Relaxed surfaces of BSCl (P63/m)

Miller indices refer to the conventional cell with roughly a = 8.8 Å, c = 6.5 Å. A slab's termination, or an adsorbate's site, needn't be the most stable one. Unless it was free, the lattice is the bulk crystal's, which may come from another functional.

A (0001) slab (12 B, 12 Cl and 12 S atoms), relaxed in r2SCAN+rVV10:
36
Lattice="8.8362 0 0 -4.4181 7.6523 0 0 0 23.3376" pbc="T T F"
S 3.85 0.745 6.741
B 5.563 1.302 6.746
B 2.764 2.183 6.746
S 6.266 2.962 6.741
S 3.138 3.946 6.741
B 4.927 4.167 6.746
Cl 6.75 0.009 6.751
Cl 1.05 1.802 6.751
Cl 5.453 5.842 6.751
Cl -1.027 1.806 10.031
B -0.506 3.483 10.034
S 1.281 3.71 10.036
S -1.846 4.688 10.036
B 1.655 5.473 10.034
Cl 3.368 5.86 10.031
B -1.149 6.349 10.034
S 0.564 6.907 10.036
Cl -2.34 7.639 10.031
Cl 6.759 0.013 13.306
S 3.854 0.745 13.302
B 5.567 1.303 13.303
Cl 1.05 1.793 13.306
B 2.763 2.179 13.303
S 6.264 2.965 13.302
S 3.137 3.942 13.302
B 4.924 4.17 13.303
Cl 5.445 5.846 13.306
Cl -1.035 1.811 16.587
B -0.509 3.486 16.592
S 1.28 3.706 16.597
S -1.848 4.691 16.597
B 1.654 5.469 16.592
Cl 3.368 5.85 16.587
B -1.145 6.35 16.592
S 0.568 6.907 16.597
Cl -2.332 7.644 16.587

A (10-12) slab (24 B, 24 Cl and 24 S atoms), relaxed in r2SCAN+rVV10:
72
Lattice="8.8362 0 0 0 16.6246 0 0 0 25.5399" pbc="T T F"
Cl 2.095 0.758 6.793
S 4.996 0.077 7.06
B 3.284 16.179 7.266
Cl 5.425 7.211 7.388
Cl 7.797 15.749 7.479
B 6.088 15.374 7.602
S 2.588 14.629 7.866
B 4.896 5.689 8.086
S 3.108 5.479 8.16
S 5.719 13.727 8.236
B 3.932 13.512 8.315
S 6.234 4.589 8.585
Cl 3.41 11.951 8.926
B 2.732 3.91 8.963
Cl 1.019 3.562 9.127
B 5.532 3.114 9.344
S 3.819 2.64 9.634
Cl 6.5 10.147 9.653
Cl 6.718 1.943 9.9
S 0.566 9.449 9.896
B 7.689 8.968 10.182
Cl 3.367 8.537 10.422
Cl 1.031 0.28 10.53
B 1.653 8.177 10.563
S 6.991 7.476 10.913
B 0.516 15.339 11.136
S 7.567 15.125 11.233
S 1.28 6.594 11.339
B 8.329 6.378 11.412
S 1.861 14.219 11.562
B 7.2 13.471 11.847
Cl 5.489 13.107 11.99
Cl 7.805 4.851 12.103
B 1.171 12.662 12.152
S 8.296 12.129 12.339
Cl 2.366 11.464 12.619
Cl 2.052 3.186 12.921
S 4.958 2.52 13.201
B 3.247 1.987 13.388
Cl 5.449 9.799 13.437
Cl 7.765 1.543 13.55
B 6.054 1.178 13.693
S 2.557 0.431 13.978
B 4.925 8.272 14.128
S 3.138 8.056 14.201
S 5.687 16.149 14.307
B 3.902 15.936 14.404
S 6.263 7.174 14.627
B 2.765 6.473 14.977
Cl 3.388 14.37 15.01
Cl 1.051 6.113 15.118
B 5.565 5.681 15.357
S 3.852 5.201 15.644
Cl 6.536 12.707 15.64
Cl 6.754 4.503 15.887
S 0.599 12.01 15.905
B 7.722 11.536 16.195
Cl 3.399 11.087 16.413
Cl 1.008 2.699 16.614
B 1.686 10.74 16.576
S 7.02 10.061 16.955
B 0.487 1.137 17.225
S 7.535 0.923 17.304
S 1.31 9.171 17.38
B 8.358 8.96 17.454
S 1.83 0.021 17.673
B 7.166 15.901 17.938
Cl 5.457 15.525 18.061
Cl 7.829 7.438 18.152
B 1.134 15.096 18.274
S 8.259 14.573 18.48
Cl 2.323 13.892 18.747

A (10-11) slab (18 B, 18 Cl and 18 S atoms), relaxed in r2SCAN+rVV10:
54
Lattice="8.8362 0 0 4.4181 10.035 0 0 0 28.591" pbc="T T F"
Cl 1.031 1.702 6.713
B 0.504 0.433 7.807
S 7.552 0.256 7.944
Cl 10.929 5.215 8.043
S 4.993 4.628 8.495
S 6.261 9.552 8.591
B 3.279 4.23 8.884
B 11.596 8.984 9.127
Cl 7.792 3.872 9.228
Cl 9.884 8.694 9.381
B 6.08 3.569 9.467
B 5.561 8.324 9.709
S 2.579 2.988 9.985
S 3.848 7.925 10.097
S 5.704 2.248 10.634
Cl 6.749 7.353 10.563
B 3.917 2.07 10.769
Cl 9.864 5.973 11.746
Cl 3.391 0.795 11.857
B 9.345 4.692 12.829
S 7.558 4.516 12.979
Cl 10.902 9.438 13.076
S 4.972 8.878 13.54
S 1.851 3.772 13.602
B 12.096 8.455 13.909
B 7.189 3.173 14.121
Cl 7.777 8.089 14.218
Cl 5.477 2.874 14.373
B 6.065 7.79 14.47
B 1.158 2.508 14.682
S 11.403 7.191 14.989
S 8.283 2.085 15.051
Cl 2.352 1.525 15.515
S 5.696 6.447 15.612
B 3.909 6.271 15.762
Cl 5.445 0.133 16.734
Cl 3.391 4.99 16.845
B 9.337 8.893 17.822
Cl 6.505 3.61 18.028
S 7.55 8.715 17.957
S 9.406 3.038 18.494
S 10.675 7.975 18.606
B 7.693 2.639 18.882
B 7.174 7.394 19.124
Cl 3.37 2.269 19.21
Cl 5.462 7.091 19.362
B 1.658 1.978 19.464
B 9.975 6.733 19.707
S 6.993 1.411 20
S 8.261 6.335 20.096
Cl 11.162 5.748 20.548
S 1.284 0.671 20.647
B 8.332 0.494 20.784
Cl 12.224 9.261 21.878

A (11-22) slab (24 B, 24 Cl and 24 S atoms), relaxed in r2SCAN+rVV10:
72
Lattice="10.9645 0 0 0 15.3047 0 0 0 25.4339" pbc="T T F"
Cl 2.032 13.51 6.735
Cl 6.624 7.67 7.32
S 6.267 10.625 7.634
B 0.652 13.117 7.748
B 5.688 8.968 8.043
S 0.36 11.352 7.965
Cl 5.674 13.509 8.177
S 10.719 14.546 8.38
B 5.233 11.836 8.478
S 4.3 8.419 9.053
B 9.917 11.116 9.065
Cl 9.385 5.845 9.329
Cl 9.514 9.437 9.381
B 9.376 13.979 9.44
S 3.828 11.619 9.584
B 3.483 9.859 9.764
S 8.858 12.314 9.896
Cl 3.138 0.025 10
Cl 8.411 15.262 10.15
S 2.663 2.971 10.212
B 8.009 5.471 10.354
S 7.667 3.711 10.533
B 2.153 1.308 10.682
Cl 2.006 5.848 10.723
Cl 2.118 9.484 10.803
B 1.596 4.169 11.032
S 7.174 6.911 11.045
B 6.269 3.493 11.649
S 0.798 0.742 11.728
Cl 5.854 1.819 11.976
S 0.171 3.933 12.111
B 5.788 6.361 12.057
Cl 5.908 13.527 12.087
B 10.852 2.17 12.342
S 5.22 4.703 12.474
Cl 10.533 7.649 12.663
Cl 4.841 7.655 12.771
S 10.155 10.602 12.96
B 4.522 13.135 13.092
Cl 9.466 1.778 13.347
S 4.239 11.371 13.323
B 9.586 8.944 13.377
Cl 9.52 13.486 13.458
S 3.612 14.563 13.706
B 9.105 11.811 13.785
S 8.2 8.394 14.389
B 2.814 11.136 14.401
Cl 2.292 5.821 14.63
Cl 2.404 9.457 14.711
B 2.257 13.997 14.751
S 7.708 11.593 14.901
B 7.366 9.833 15.08
S 1.747 12.334 15.222
Cl 6.963 0.043 15.284
Cl 1.272 15.28 15.434
S 6.516 2.99 15.538
B 0.927 5.445 15.67
S 0.582 3.686 15.849
B 5.998 1.326 15.994
Cl 5.86 5.867 16.053
Cl 5.989 9.46 16.105
B 5.457 4.188 16.368
S 0.109 6.885 16.381
B 10.141 3.469 16.956
S 4.655 0.758 17.054
Cl 9.7 1.796 17.257
B 9.686 6.337 17.391
S 4.05 3.953 17.469
B 3.758 2.188 17.686
S 9.107 4.68 17.8
Cl 8.75 7.635 18.114
Cl 2.378 1.795 18.699

A (20-21) slab (24 B, 24 Cl and 24 S atoms), relaxed in r2SCAN+rVV10:
72
Lattice="8.8362 0 0 4.4181 15.0708 0 0 0 28.6193" pbc="T T F"
Cl 1.018 2.998 6.785
Cl 2.217 6.788 6.838
S 5.107 6.421 7.53
B 3.384 6.152 7.985
B 9.32 2.194 8.252
S 7.531 2.054 8.423
Cl 7.888 5.865 8.482
B 6.168 5.702 8.797
S 1.819 1.627 9.322
S 2.656 5.339 9.418
B 7.15 1.281 10.006
Cl 9.873 8.845 9.955
Cl 10.936 12.548 10.075
Cl 5.436 1.1 10.34
S 5.764 4.849 10.332
B 3.972 4.751 10.499
S 5 12.135 10.69
B 1.112 0.885 10.803
B 12.123 11.904 11.198
S 8.233 0.667 11.309
B 9.353 8.02 11.416
S 7.567 7.929 11.634
Cl 7.799 11.721 11.664
Cl 2.295 0.28 11.952
Cl 3.414 3.946 11.956
B 6.087 11.492 11.976
S 10.696 7.41 12.451
S 11.422 11.115 12.659
B 7.2 7.035 13.155
Cl 5.489 6.85 13.505
S 5.71 10.639 13.518
Cl 9.854 14.439 13.485
Cl 6.471 3.07 13.612
B 3.924 10.499 13.697
B 10.006 6.58 13.893
S 9.377 2.711 14.24
S 8.295 6.296 14.379
B 7.666 2.427 14.726
B 9.331 13.578 14.922
Cl 2.365 5.937 15.007
Cl 3.347 2.157 15.114
Cl 3.4 9.638 15.134
S 7.544 13.439 15.102
B 1.636 1.972 15.465
S 10.669 12.963 15.961
S 6.976 1.597 16.168
B 7.167 12.586 16.643
Cl 5.422 5.061 16.663
Cl 6.541 8.727 16.667
S 1.269 1.077 16.986
Cl 5.455 12.357 16.955
B 8.319 0.987 17.203
S 9.439 8.34 17.31
B 9.968 12.173 17.421
B 7.724 8.122 17.816
S 8.254 11.943 17.929
B 4.864 4.256 18.12
S 3.073 4.157 18.287
Cl 3.4 7.907 18.279
Cl 11.154 11.529 18.545
B 10.522 7.725 18.613
Cl 7.799 0.162 18.664
S 6.18 3.668 19.201
S 7.017 7.379 19.297
B 2.668 3.305 19.823
Cl 0.948 3.142 20.137
S 10.141 6.953 20.196
B 8.352 6.812 20.368
B 5.452 2.855 20.634
S 3.729 2.586 21.089
Cl 6.619 2.219 21.781
Cl 7.818 6.009 21.834

A (10-10) slab (12 B, 12 Cl and 12 S atoms), relaxed in r2SCAN+rVV10:
36
Lattice="6.4917 0 0 0 8.8362 0 0 0 28.8721" pbc="T T F"
Cl 1.623 6.721 6.796
S 1.623 3.823 7.538
B 1.623 5.538 8.092
Cl 1.623 1.027 8.594
Cl 4.869 7.82 8.563
B 1.623 2.74 8.977
S 1.623 6.24 9.751
B 4.869 8.338 10.241
S 4.869 1.287 10.475
S 1.623 3.118 10.739
B 1.623 4.905 10.961
S 4.869 6.995 11.442
B 4.869 1.655 12.239
Cl 4.869 3.366 12.633
Cl 1.623 5.434 12.636
B 4.869 7.686 13.106
S 4.869 0.561 13.669
Cl 4.869 6.491 14.393
Cl 1.623 2.345 14.479
S 1.623 8.275 15.203
B 1.623 1.15 15.766
Cl 4.869 3.403 16.236
Cl 1.623 5.47 16.239
B 1.623 7.181 16.633
S 1.623 1.841 17.43
B 4.869 3.931 17.911
S 4.869 5.718 18.133
S 1.623 7.549 18.397
B 1.623 0.498 18.632
S 4.869 2.596 19.121
B 4.869 6.096 19.895
Cl 1.623 1.016 20.309
Cl 4.869 7.809 20.278
B 4.869 3.298 20.78
S 4.869 5.013 21.334
Cl 4.869 2.115 22.076

A (11-21) slab (18 B, 18 Cl and 18 S atoms), relaxed in r2SCAN+rVV10:
54
Lattice="10.9645 0 0 0.2831 10.9609 0 0 0 28.2974" pbc="T T F"
Cl 3.671 1.104 6.809
B 3.25 0.144 8.216
S 4.659 9.738 8.554
S 1.762 0.687 9.076
Cl 3.937 3.825 9.461
S 1.625 5.699 9.793
B 4.069 8.833 9.996
B 2.542 4.282 10.425
Cl 7.495 4.758 10.424
Cl 5.031 7.425 10.415
Cl 10.265 7.465 10.46
B 1.771 10.588 10.506
B 0.269 6.073 10.919
S 2.669 9.139 11.088
Cl 0.103 0.072 11.49
S 2.26 3.247 11.872
B 7.086 3.834 11.86
S 8.136 2.397 12.146
S 10.699 5.257 12.435
B 0.813 3.851 12.76
S 5.686 4.475 12.794
Cl 7.793 7.631 13.083
S 5.53 9.545 13.482
B 7.631 1.595 13.678
Cl 8.608 0.208 14.131
B 6.422 8.096 14.074
Cl 0.455 8.593 14.11
Cl 2.922 0.344 14.167
Cl 0.394 2.919 14.187
B 5.392 3.417 14.223
B 4.183 9.918 14.619
S 6.284 1.968 14.815
Cl 4.02 3.881 15.214
S 6.128 7.038 15.504
B 11 7.662 15.538
S 1.114 6.256 15.862
S 3.678 9.115 16.151
B 4.727 7.679 16.438
S 9.554 8.265 16.425
Cl 0.463 0.48 16.808
S 9.145 2.374 17.209
B 0.581 5.439 17.378
B 10.043 0.924 17.791
Cl 1.548 4.047 17.838
Cl 6.783 4.088 17.882
Cl 4.318 6.754 17.874
B 9.272 7.231 17.873
B 7.744 2.679 18.301
S 10.189 5.814 18.505
Cl 7.877 7.688 18.836
S 10.052 10.825 19.222
S 7.155 1.775 19.743
B 8.28 0.408 20.081
Cl 8.143 10.408 21.488

A (12-31) slab (30 B, 30 Cl and 30 S atoms), relaxed in r2SCAN+rVV10:
90
Lattice="10.9645 0 0 4.1266 15.1532 0 0 0 30.9107" pbc="T T F"
Cl 3.454 1.798 6.744
B 3.1 1.253 8.374
S 12.767 7.085 8.677
Cl 3.968 5.019 8.789
Cl 10.483 9.014 8.857
S 4.271 0.052 9.034
S 1.618 1.979 9.101
Cl 7.522 6.422 9.381
B 2.607 5.77 9.609
B 11.385 7.728 9.641
B 7.885 14.735 10.696
B 1.427 1.364 10.783
B 7.095 5.856 10.987
S 2.257 5.098 11.243
S 5.478 11.67 11.195
S 10.774 7.276 11.274
Cl 7.814 9.8 11.297
Cl 8.897 13.514 11.451
Cl 14.118 13.54 11.455
S 8.134 4.523 11.615
S 2.395 0.167 11.719
Cl 11.023 2.035 11.654
S 5.685 6.698 11.729
B 11.802 5.959 11.946
B 6.422 10.458 12.139
Cl 11.392 10.968 12.061
B 4.137 12.301 12.219
B 7.612 4.106 13.289
B 5.383 6.016 13.369
Cl 11.344 5.421 13.553
B 10.979 10.393 13.669
S 6.163 9.798 13.796
S 3.628 11.87 13.893
S 5.243 1.131 13.966
Cl 11.633 14.33 14.016
Cl 8.571 2.857 14.066
Cl 2.897 2.976 14.216
Cl 4.011 6.712 14.215
S 6.265 4.749 14.297
S 12.061 9.1 14.3
S 9.547 11.195 14.411
B 4.715 10.581 14.528
Cl 0.102 0.329 14.775
B 10.252 15 14.869
B 3.865 1.718 14.966
B 11.509 8.615 15.945
B 9.248 10.486 16.042
Cl 4.308 10.004 16.135
B 14.785 14.905 16.383
S 9.954 14.292 16.5
S 3.313 1.234 16.611
S 9.109 5.584 16.614
Cl 11.363 3.621 16.696
Cl 12.477 7.357 16.694
Cl 6.803 7.477 16.844
S 10.132 9.202 16.945
Cl 7.868 11.157 16.894
S 4.908 13.616 17.018
S 9.211 0.535 17.114
B 8.522 15.093 17.242
Cl 4.031 4.912 17.358
B 9.991 4.317 17.542
B 7.762 6.227 17.622
B 4.4 13.185 18.691
Cl 8.109 14.519 18.85
B 13.079 15.028 18.771
B 3.572 4.374 18.965
S 9.69 3.636 19.182
S 12.979 10.166 19.192
S 7.24 5.81 19.296
Cl 4.352 8.298 19.257
Cl 5.383 11.946 19.456
Cl 10.604 11.972 19.46
Cl 7.56 0.533 19.614
S 4.601 3.058 19.637
S 2.153 5.235 19.668
S 14.022 13.817 19.716
B 8.279 4.478 19.924
B 2.983 8.969 20.128
B 11.616 10.751 20.215
B 3.989 2.605 21.27
B 1.802 4.563 21.302
Cl 7.853 3.911 21.529
S 2.791 8.354 21.81
S 11.103 10.281 21.876
Cl 4.891 1.319 22.054
Cl 11.406 5.315 22.121
S 2.607 3.248 22.234
B 12.275 9.08 22.537
Cl 11.92 8.535 24.167

A (21-31) slab (30 B, 30 Cl and 30 S atoms), relaxed in r2SCAN+rVV10:
90
Lattice="10.9645 0 0 -4.1266 15.1532 0 0 0 29.6869" pbc="T T F"
Cl 3.844 6.611 6.801
Cl 2.377 10.248 6.829
S 1.738 4.718 7.776
B 3.28 5.588 8.112
B 3.327 10.28 8.303
S 4.67 11.482 8.31
Cl -0.143 2.741 9.006
B 1.317 3.697 9.201
Cl -0.361 11.309 9.367
Cl -1.474 15.065 9.423
S 4.346 5.583 9.565
S 2.793 9.103 9.561
B 5.547 11.381 9.881
Cl 6.901 12.49 10.034
S -2.179 9.128 10.322
B -0.78 10.208 10.671
S 2.131 3.506 10.797
B 3.612 4.531 10.829
S 5.031 0.969 10.904
B -0.517 15.015 10.895
B 3.856 9.259 11.007
S 5.265 10.338 11.323
Cl 7.081 7.026 11.61
B 8.449 8.114 11.774
Cl -0.165 0.752 12.028
S 0.273 10.34 12.128
S -1.113 13.853 12.137
Cl -1.21 4.456 12.245
Cl 4.501 4.486 12.343
Cl 3.451 8.178 12.329
B 5.853 0.862 12.505
Cl 7.225 1.941 12.694
S 4.837 13.742 12.973
B 6.267 14.784 13.315
S -1.683 8.025 13.368
B -0.296 9.174 13.378
B -0.044 13.934 13.585
B -0.246 4.406 13.713
S 1.126 5.572 13.746
S 1.381 14.979 13.937
Cl 3.159 11.593 14.211
B 4.542 12.661 14.382
Cl 7.026 5.238 14.81
Cl 5.906 8.895 14.829
S -3.619 14.867 14.757
S -0.791 3.195 14.93
Cl 0.649 9.167 14.858
Cl -0.471 12.824 14.876
B 2.013 5.401 15.304
Cl 3.396 6.469 15.476
S 5.174 3.083 15.75
S 5.429 12.49 15.941
B 6.801 13.656 15.974
B 6.599 4.128 16.102
B 6.851 8.888 16.309
S -2.727 10.037 16.319
B 0.288 3.278 16.372
S 1.717 4.32 16.714
Cl 3.456 0.968 16.993
B 4.828 2.047 17.182
Cl 2.054 13.576 17.344
Cl 3.104 9.884 17.358
Cl -3.2 13.606 17.442
S 7.668 4.209 17.55
S 6.282 7.722 17.559
Cl -0.118 2.157 17.659
B -1.894 9.948 17.913
Cl -0.526 11.036 18.077
S 1.29 7.724 18.363
B 2.699 8.803 18.68
S 5.65 1.94 18.783
B 7.072 3.047 18.792
B 2.942 13.531 18.858
S 4.423 14.556 18.89
B 7.335 7.854 19.016
S -2.23 8.934 19.365
Cl -0.346 5.572 19.653
B 1.008 6.681 19.806
S 3.762 8.959 20.126
S 2.208 12.479 20.122
Cl 8.029 2.997 20.264
Cl 6.916 6.753 20.32
B 5.238 14.365 20.486
Cl 10.824 0.168 20.681
S 1.885 6.58 21.377
B 3.228 7.782 21.384
B 3.274 12.474 21.575
S 4.816 13.344 21.911
Cl 4.177 7.814 22.858
Cl 2.711 11.451 22.886

A (12-30) slab (24 B, 24 Cl and 24 S atoms), relaxed in r2SCAN+rVV10:
72
Lattice="6.4917 0 0 0 23.3783 0 0 0 28.2126" pbc="T T F"
Cl 4.869 21.901 6.771
S 1.623 3.367 7.398
Cl 1.623 0.376 7.492
Cl 1.623 6.351 7.642
B 1.623 1.875 8.408
B 1.623 4.809 8.48
B 4.869 21.817 8.523
S 4.869 20.145 9.196
S 4.869 0.04 9.35
Cl 4.869 6.85 9.718
S 1.623 1.661 10.197
S 1.623 4.934 10.278
S 1.623 11.703 10.328
Cl 1.623 8.716 10.448
Cl 1.623 14.687 10.54
B 1.623 3.279 10.988
B 4.869 20.234 10.996
B 4.869 23.167 11.134
B 1.623 10.221 11.352
B 1.623 13.155 11.395
B 4.869 6.773 11.472
Cl 4.869 18.672 11.799
Cl 4.869 1.266 12.083
S 4.869 21.652 12.108
S 4.869 5.104 12.151
S 4.869 8.375 12.296
Cl 4.869 15.097 12.538
Cl 1.623 3.234 12.743
S 1.623 10.022 13.143
S 1.623 13.296 13.192
Cl 1.623 17.114 13.183
S 1.623 20.103 13.155
Cl 1.623 23.082 13.454
B 1.623 11.647 13.918
B 4.869 5.194 13.951
B 4.869 8.128 14.081
B 1.623 18.59 14.132
B 4.869 15.071 14.294
B 1.623 21.524 14.262
Cl 4.869 3.636 14.759
Cl 4.869 9.604 15.03
S 4.869 13.422 15.02
S 4.869 6.615 15.058
S 4.869 16.696 15.069
Cl 4.869 0.106 15.47
Cl 1.623 11.621 15.675
S 1.623 18.343 15.917
Cl 1.623 2.073 16.13
S 1.623 5.066 16.105
S 1.623 21.614 16.061
Cl 1.623 8.046 16.413
B 1.623 19.945 16.74
B 4.869 13.563 16.817
B 4.869 16.497 16.861
B 1.623 3.551 17.079
B 4.869 0.061 17.225
B 1.623 6.484 17.217
Cl 4.869 12.031 17.673
Cl 4.869 18.002 17.765
S 4.869 15.015 17.884
S 4.869 21.784 17.935
S 4.869 1.679 18.016
Cl 1.623 19.868 18.494
S 1.623 3.3 18.862
S 1.623 6.573 19.016
B 1.623 4.901 19.689
B 4.869 21.909 19.733
B 4.869 1.464 19.805
Cl 4.869 20.367 20.571
Cl 4.869 2.963 20.721
S 4.869 23.351 20.815
Cl 1.623 4.817 21.442

A (21-30) slab (24 B, 24 Cl and 24 S atoms), relaxed in r2SCAN+rVV10:
72
Lattice="6.4917 0 0 0 23.3783 0 0 0 29.5648" pbc="T T F"
Cl 4.869 21.46 6.815
Cl 1.623 22.932 8.161
S 4.869 18.943 8.435
B 4.869 20.745 8.416
S 1.623 2.372 9.169
B 1.623 0.614 9.561
Cl 4.869 13.072 9.739
S 4.869 21.935 9.769
B 4.869 18.37 10.143
Cl 4.869 16.624 10.325
Cl 1.623 5.06 10.486
B 1.623 3.318 10.704
Cl 1.623 14.633 11.063
S 1.623 23.138 11.148
B 4.869 12.364 11.346
B 4.869 21.052 11.339
S 4.869 10.563 11.366
S 4.869 19.286 11.695
S 1.623 17.443 12.091
S 1.623 2.776 12.423
B 1.623 0.976 12.476
B 1.623 15.683 12.47
Cl 4.869 4.702 12.561
S 4.869 13.559 12.695
Cl 4.869 22.082 12.761
B 4.869 9.994 13.075
Cl 4.869 8.247 13.255
Cl 1.623 20.124 13.428
B 1.623 18.38 13.63
Cl 1.623 6.331 13.877
Cl 1.623 0.289 14.092
S 1.623 14.82 14.053
S 4.869 2.211 14.22
B 4.869 4.011 14.176
B 4.869 12.678 14.267
S 4.869 10.912 14.625
S 1.623 9.126 14.94
B 1.623 7.361 15.297
S 1.623 17.828 15.345
B 1.623 16.028 15.388
S 4.869 5.219 15.512
Cl 4.869 19.749 15.473
Cl 4.869 13.708 15.688
B 4.869 1.659 15.935
Cl 4.869 23.293 16.137
Cl 1.623 11.792 16.31
B 1.623 10.045 16.49
Cl 1.623 21.335 16.804
S 1.623 6.48 16.87
Cl 1.623 15.336 17.004
B 4.869 4.356 17.095
S 4.869 17.262 17.142
B 4.869 19.063 17.089
S 4.869 2.595 17.474
S 1.623 0.752 17.87
B 1.623 7.674 18.219
S 1.623 9.476 18.199
B 1.623 22.365 18.226
S 4.869 20.279 18.417
Cl 4.869 5.406 18.502
B 4.869 16.721 18.861
Cl 4.869 14.979 19.078
Cl 1.623 3.415 19.24
B 1.623 1.668 19.422
Cl 1.623 6.966 19.825
S 1.623 21.482 19.795
B 4.869 19.424 20.003
S 4.869 17.667 20.396
S 1.623 1.096 21.13
B 1.623 22.672 21.149
Cl 4.869 20.485 21.404
Cl 1.623 21.957 22.75

A (11-20) slab (18 B, 18 Cl and 18 S atoms), relaxed in r2SCAN+rVV10:
54
Lattice="6.4917 0 0 0 15.3047 0 0 0 29.1693" pbc="T T F"
Cl 4.869 13.584 6.792
Cl 1.623 15.287 7.843
S 1.623 2.937 8.317
B 4.869 13.175 8.498
S 4.869 11.406 8.847
B 1.623 1.281 9.026
Cl 1.623 5.821 9.121
S 4.869 14.593 9.609
B 1.623 4.148 9.653
B 4.869 11.157 10.631
S 1.623 0.731 10.742
Cl 4.869 9.473 11.13
Cl 4.869 5.862 11.217
B 4.869 14.013 11.314
S 1.623 3.93 11.442
B 1.623 2.17 11.825
S 4.869 12.343 11.989
Cl 1.623 7.672 12.236
Cl 4.869 15.288 12.522
S 1.623 10.619 12.739
B 4.869 5.478 12.931
S 4.869 3.715 13.302
B 1.623 8.957 13.432
Cl 1.623 1.792 13.539
Cl 1.623 13.499 13.564
S 4.869 6.909 14.024
B 1.623 11.821 14.081
B 4.869 3.484 15.089
S 1.623 8.395 15.145
Cl 4.869 1.806 15.606
Cl 4.869 13.512 15.63
B 4.869 6.348 15.737
S 1.623 11.59 15.867
B 1.623 9.827 16.238
S 4.869 4.686 16.43
Cl 1.623 0.017 16.647
Cl 4.869 7.633 16.933
S 1.623 2.962 17.181
B 4.869 13.134 17.345
S 4.869 11.374 17.727
B 1.623 1.291 17.855
Cl 1.623 5.832 18.039
Cl 1.623 9.442 17.952
S 4.869 14.573 18.428
B 1.623 4.148 18.538
B 4.869 11.157 19.516
S 1.623 0.711 19.56
Cl 4.869 9.484 20.049
B 4.869 14.024 20.144
S 1.623 3.898 20.322
B 1.623 2.13 20.671
S 4.869 12.368 20.852
Cl 4.869 0.018 21.327
Cl 1.623 1.721 22.377

A (41-50) slab (42 B, 42 Cl and 42 S atoms), relaxed in r2SCAN+rVV10:
126
Lattice="6.4917 0 0 0 40.4924 0 0 0 29.7068" pbc="T T F"
Cl 1.623 34.054 6.746
Cl 4.869 24.021 6.923
S 4.869 21.3 8.172
S 1.623 36.684 8.174
B 1.623 34.885 8.291
B 4.869 23.087 8.408
Cl 1.623 25.269 8.459
Cl 4.869 15.289 8.645
Cl 4.869 18.738 9.716
S 1.623 33.794 9.727
B 4.869 20.492 9.782
B 1.623 37.383 9.835
S 4.869 12.593 9.942
S 4.869 24.074 9.915
S 1.623 27.915 9.855
Cl 1.623 39.138 9.887
B 1.623 26.12 9.995
B 4.869 14.383 10.149
Cl 1.623 16.65 10.183
Cl 4.869 6.661 10.334
B 1.623 34.795 11.224
B 4.869 22.978 11.345
S 4.869 21.18 11.448
S 1.623 25.049 11.445
S 1.623 36.583 11.45
Cl 4.869 10.059 11.528
B 1.623 28.633 11.508
Cl 1.623 30.388 11.543
S 4.869 3.934 11.563
B 4.869 11.814 11.566
S 4.869 15.398 11.638
S 1.623 19.288 11.595
B 1.623 17.492 11.724
B 4.869 5.718 11.815
Cl 4.869 38.456 11.835
Cl 1.623 8.061 11.896
Cl 1.623 33.867 12.716
Cl 4.869 23.798 12.897
B 1.623 26.064 12.932
Cl 4.869 1.361 13.082
B 4.869 14.326 13.086
S 1.623 27.854 13.133
S 4.869 35.733 13.08
B 4.869 3.114 13.167
S 4.869 12.53 13.219
S 1.623 16.417 13.171
B 1.623 20.001 13.249
S 4.869 6.696 13.329
Cl 1.623 21.756 13.293
B 4.869 37.518 13.32
S 1.623 10.676 13.354
Cl 1.623 39.883 13.398
B 1.623 8.877 13.451
Cl 4.869 29.759 13.54
Cl 1.623 25.157 14.436
Cl 4.869 15.17 14.625
Cl 4.869 33.164 14.607
B 1.623 17.427 14.663
B 4.869 34.917 14.686
S 4.869 3.79 14.837
B 4.869 5.589 14.75
S 4.869 27.062 14.837
S 4.869 38.501 14.829
S 1.623 1.995 14.869
S 1.623 7.776 14.878
S 1.623 19.215 14.87
B 1.623 0.196 14.957
B 1.623 11.36 15.021
B 4.869 28.85 15.044
Cl 1.623 13.113 15.099
Cl 1.623 31.107 15.081
Cl 4.869 21.12 15.271
Cl 1.623 16.518 16.167
Cl 4.869 6.394 16.309
B 4.869 37.4 16.256
B 1.623 8.759 16.387
Cl 4.869 24.521 16.414
S 4.869 35.601 16.353
S 1.623 39.581 16.378
B 1.623 2.67 16.54
B 4.869 26.276 16.458
S 4.869 29.86 16.536
S 1.623 33.747 16.488
Cl 1.623 4.424 16.624
S 1.623 10.544 16.627
S 4.869 18.423 16.574
B 1.623 31.951 16.621
B 4.869 20.213 16.775
Cl 1.623 22.479 16.809
Cl 4.869 12.41 16.991
Cl 4.869 38.216 17.811
B 1.623 0.066 17.892
Cl 1.623 7.821 17.872
B 4.869 28.785 17.982
S 1.623 1.85 18.144
S 4.869 26.989 18.112
S 1.623 30.879 18.069
B 1.623 34.463 18.141
Cl 4.869 15.889 18.163
B 4.869 17.644 18.198
Cl 1.623 36.218 18.178
S 4.869 9.694 18.257
S 4.869 21.228 18.262
S 1.623 25.097 18.259
B 1.623 23.299 18.362
B 4.869 11.482 18.483
Cl 1.623 39.616 19.373
Cl 4.869 29.627 19.523
B 1.623 31.894 19.558
B 4.869 20.157 19.712
Cl 4.869 7.139 19.82
S 1.623 22.203 19.792
S 1.623 33.684 19.765
B 4.869 8.894 19.872
S 4.869 18.362 19.852
B 1.623 25.785 19.924
S 4.869 12.483 19.98
Cl 1.623 27.539 19.991
Cl 1.623 30.988 21.061
Cl 4.869 21.009 21.248
B 1.623 23.19 21.299
B 4.869 11.392 21.416
S 4.869 9.593 21.533
S 1.623 24.977 21.535
Cl 1.623 22.256 22.784
Cl 4.869 12.223 22.961
